Relaxed structures: P63/mmc GaS(0001) on P-3m1 CaCd2P2(0001)

4 cells of GaS(0001) on 3 of CaCd2P2(0001), with [2-1-10] along [1-100]; the film is strained by +3.5% and +3.5% in the plane and −1.9% along its normal. The learned potential PET-MAD placed the film on the substrate, for up to three pairs of terminations. DFT then relaxed up to 6 Å on each side of the interface, with the rest of the substrate held and the rest of the film rigid, and the same atoms of each slab alone.

The interface (12 Ca, 24 Cd, 24 Ga, 24 P and 24 S atoms), relaxed in r2SCAN+rVV10:
108
Lattice="0 7.4086 0 -6.4161 -3.7043 0 0 0 61.44" pbc="T T F"
Cd -4.28 -2.467 6.594
Cd -2.141 1.237 6.594
Cd -0.003 4.941 6.594
P -2.143 -1.233 7.133
P -4.281 2.471 7.133
P -0.004 2.471 7.133
Ca -4.277 0.002 8.917
Ca 0 0.002 8.917
Ca -2.138 3.706 8.917
P -4.277 -2.469 10.575
P -2.139 1.235 10.575
P 0 4.94 10.575
Cd -2.139 -1.235 11.412
Cd -4.277 2.469 11.412
Cd 0 2.47 11.412
Cd -4.277 -2.47 13.343
Cd -2.139 1.235 13.343
Cd 0 4.939 13.343
P -2.139 -1.235 14.203
P -4.277 2.469 14.203
P 0 2.47 14.203
Ca -4.277 0 15.883
Ca 0 0 15.883
Ca -2.139 3.704 15.883
P -4.277 -2.47 17.563
P -2.139 1.235 17.563
P 0 4.939 17.563
Cd -2.139 -1.235 18.422
Cd -4.277 2.469 18.422
Cd 0 2.47 18.422
Cd -4.277 -2.47 20.354
Cd -2.139 1.235 20.354
Cd 0 4.939 20.354
P -2.139 -1.235 21.213
P -4.277 2.469 21.213
P 0 2.47 21.213
Ca -4.277 0 22.894
Ca 0 0 22.894
Ca -2.139 3.704 22.894
P -4.277 -2.47 24.574
P -2.139 1.235 24.574
P 0 4.939 24.574
Cd -2.139 -1.235 25.433
Cd -4.277 2.469 25.433
Cd 0 2.47 25.433
Cd -4.277 -2.47 27.365
Cd -2.139 1.235 27.365
Cd 0 4.939 27.365
P -2.139 -1.234 28.208
P -4.279 2.469 28.21
P 0 2.469 28.203
Ca -4.285 -0.008 29.881
Ca -0.003 0.007 29.882
Ca -2.133 3.701 29.878
P -2.137 1.241 31.615
P -4.278 4.938 31.616
P -0.01 4.925 31.621
Cd -2.147 -1.228 32.233
Cd -4.279 2.468 32.217
Cd -6.415 -1.248 32.282
S -6.165 -2.042 35.225
S -2.945 -0.227 35.222
S -2.947 3.492 35.214
S -6.146 1.658 35.263
Ga -1.889 1.643 36.236
Ga -5.081 -0.202 36.257
Ga -5.075 3.508 36.255
Ga -1.879 5.341 36.262
Ga -5.083 -0.208 38.695
Ga -1.879 1.643 38.683
Ga -5.084 3.507 38.695
Ga -1.879 5.347 38.698
S -6.155 -2.058 39.702
S -2.947 -0.206 39.702
S -6.155 1.646 39.702
S -2.947 3.498 39.702
S -5.091 -0.197 42.812
S -1.883 1.655 42.812
S -5.091 3.507 42.812
S -1.883 5.359 42.812
Ga -6.159 -2.049 43.832
Ga -2.951 -0.197 43.832
Ga -6.159 1.655 43.832
Ga -2.951 3.507 43.832
Ga -6.158 -2.056 46.273
Ga -2.95 -0.204 46.273
Ga -6.158 1.649 46.273
Ga -2.95 3.501 46.273
S -5.087 -0.203 47.291
S -1.879 1.649 47.291
S -5.087 3.501 47.291
S -1.879 5.353 47.291
S -6.152 -2.049 50.399
S -2.944 -0.197 50.399
S -6.152 1.656 50.399
S -2.944 3.508 50.399
Ga -5.082 -0.198 51.419
Ga -1.874 1.654 51.419
Ga -5.082 3.506 51.419
Ga -1.874 5.358 51.419
Ga -5.089 -0.197 53.867
Ga -1.881 1.655 53.867
Ga -5.089 3.507 53.867
Ga -1.881 5.359 53.867
S -6.157 -2.049 54.894
S -2.949 -0.196 54.894
S -6.157 1.656 54.894
S -2.949 3.508 54.894

The strained slab of P63/mmc GaS(0001) alone (24 Ga and 24 S atoms), relaxed in r2SCAN+rVV10:
48
Lattice="0 7.4086 0 -6.4161 -3.7043 0 0 0 33.6" pbc="T T F"
S -6.16 -2.067 6.981
S -2.952 -0.215 6.981
S -6.16 1.637 6.982
S -2.952 3.489 6.981
Ga -5.091 -0.215 7.996
Ga -1.883 1.637 7.995
Ga -5.091 3.49 7.996
Ga -1.883 5.342 7.995
Ga -5.089 -0.213 10.438
Ga -1.881 1.639 10.438
Ga -5.089 3.491 10.438
Ga -1.881 5.343 10.438
S -6.159 -2.065 11.453
S -2.951 -0.213 11.453
S -6.159 1.639 11.453
S -2.951 3.491 11.453
S -5.095 -0.204 14.563
S -1.886 1.648 14.563
S -5.095 3.501 14.563
S -1.886 5.353 14.563
Ga -6.163 -2.056 15.583
Ga -2.955 -0.203 15.583
Ga -6.163 1.649 15.583
Ga -2.955 3.501 15.583
Ga -6.162 -2.062 18.024
Ga -2.954 -0.21 18.024
Ga -6.162 1.642 18.024
Ga -2.954 3.494 18.024
S -5.091 -0.21 19.042
S -1.883 1.642 19.042
S -5.091 3.494 19.042
S -1.883 5.346 19.042
S -6.156 -2.055 22.15
S -2.948 -0.203 22.15
S -6.156 1.649 22.15
S -2.948 3.501 22.15
Ga -5.086 -0.205 23.169
Ga -1.878 1.647 23.169
Ga -5.086 3.5 23.169
Ga -1.878 5.352 23.169
Ga -5.092 -0.204 25.618
Ga -1.884 1.648 25.618
Ga -5.092 3.5 25.618
Ga -1.884 5.353 25.618
S -6.161 -2.055 26.645
S -2.953 -0.203 26.645
S -6.161 1.649 26.645
S -2.953 3.501 26.645
